Relaxed crystal structures

SmZn5 (P6/mmm), relaxed in PBE:
{"group": "P6/mmm", "cell": {"a": 5.369, "c": 4.212}, "sites": [["Sm", "1a", 0, 0, 0], ["Zn", "2c", "1/3", "2/3", 0], ["Zn", "3g", 0.5, 0, 0.5]]}

SmZn2 (Imma), relaxed in PBE:
{"group": "Imma", "cell": {"a": 4.555, "b": 7.346, "c": 7.523}, "sites": [["Sm", "4e", 0, 0.25, 0.5375], ["Zn", "8h", 0, 0.0522, 0.1654]]}

SmZn3 (Pnma), relaxed in PBE:
{"group": "Pnma", "cell": {"a": 6.761, "b": 4.483, "c": 10.154}, "sites": [["Sm", "4c", 0.2818, 0.25, 0.3417], ["Zn", "4c", 0.2204, 0.25, 0.0454], ["Zn", "4c", 0.9123, 0.25, 0.8519], ["Zn", "4c", 0.5338, 0.25, 0.8939]]}

Sm3Zn11 (Immm), relaxed in PBE:
{"group": "Immm", "cell": {"a": 4.441, "b": 8.884, "c": 13.158}, "sites": [["Sm", "2a", 0, 0, 0], ["Sm", "4i", 0, 0, 0.2948], ["Zn", "2d", 0.5, 0, 0.5], ["Zn", "4h", 0, 0.1826, 0.5], ["Zn", "8l", 0, 0.3597, 0.3437], ["Zn", "8l", 0, 0.2815, 0.1408]]}

Sm2Zn17 (R-3m), relaxed in PBE:
{"group": "R-3m", "cell": {"a": 9.013, "c": 13.204}, "sites": [["Sm", "6c", 0, 0, 0.335], ["Zn", "6c", 0, 0, 0.0991], ["Zn", "9d", 0.5, 0, 0.5], ["Zn", "18f", 0.2948, 0, 0], ["Zn", "18h", 0.4956, 0.5044, 0.153]]}

SmZn (Pm-3m), relaxed in PBE:
{"group": "Pm-3m", "cell": {"a": 3.637}, "sites": [["Sm", "1a", 0, 0, 0], ["Zn", "1b", 0.5, 0.5, 0.5]]}

SmZn3 (R-3m), relaxed in PBE:
{"group": "R-3m", "cell": {"a": 5.475, "c": 26.231}, "sites": [["Sm", "3a", 0, 0, 0], ["Sm", "6c", 0, 0, 0.1417], ["Zn", "3b", 0, 0, 0.5], ["Zn", "6c", 0, 0, 0.335], ["Zn", "18h", 0.5026, 0.4974, 0.0818]]}

SmZn3 (P63/mmc), relaxed in PBE:
{"group": "P6_3/mmc", "cell": {"a": 6.411, "c": 4.417}, "sites": [["Sm", "2c", "1/3", "2/3", 0.25], ["Zn", "6h", 0.8542, 0.7084, 0.25]]}

SmZn3 (Cmcm), relaxed in PBE:
{"group": "Cmcm", "cell": {"a": 6.543, "b": 10.881, "c": 4.418}, "sites": [["Sm", "4c", 0, 0.3426, 0.25], ["Zn", "4c", 0, 0.8488, 0.25], ["Zn", "8g", 0.209, 0.0775, 0.25]]}

Sm2Zn7 (Cmcm), relaxed in PBE:
{"group": "Cmcm", "cell": {"a": 9.062, "b": 5.322, "c": 13.787}, "sites": [["Sm", "8f", 0, 0.1635, 0.1194], ["Zn", "4c", 0, 0.6625, 0.25], ["Zn", "8g", 0.2494, 0.4134, 0.25], ["Zn", "16h", 0.3359, 0.1639, 0.0762]]}

SmZn4 (C2/m), relaxed in PBE:
{"group": "C2/m", "cell": {"a": 5.319, "b": 9.285, "c": 11.12, "beta": 98.96}, "sites": [["Sm", "2a", 0, 0, 0], ["Sm", "4i", 0.1164, 0, 0.3522], ["Zn", "4g", 0, 0.3304, 0], ["Zn", "4i", 0.5617, 0, 0.1913], ["Zn", "8j", 0.3142, 0.2495, 0.1968], ["Zn", "8j", 0.1334, 0.3337, 0.4046]]}

SmZn4 (I4/mmm), relaxed in PBE:
{"group": "I4/mmm", "cell": {"a": 4.236, "c": 10.449}, "sites": [["Sm", "2a", 0, 0, 0], ["Zn", "4d", 0, 0.5, 0.25], ["Zn", "4e", 0, 0, 0.3835]]}

SmZn2Al2 (I4/mmm), relaxed in PBE:
{"group": "I4/mmm", "cell": {"a": 4.161, "c": 10.951}, "sites": [["Sm", "2a", 0, 0, 0], ["Al", "4d", 0, 0.5, 0.25], ["Zn", "4e", 0, 0, 0.3896]]}

SmZn5 (F-43m), relaxed in PBE:
{"group": "F-43m", "cell": {"a": 7.584}, "sites": [["Sm", "4a", 0, 0, 0], ["Zn", "4c", 0.25, 0.25, 0.25], ["Zn", "16e", 0.6251, 0.6251, 0.6251]]}

SmMgZn4 (F-43m), relaxed in PBE:
{"group": "F-43m", "cell": {"a": 7.642}, "sites": [["Sm", "4a", 0, 0, 0], ["Mg", "4c", 0.25, 0.25, 0.25], ["Zn", "16e", 0.6258, 0.6258, 0.6258]]}
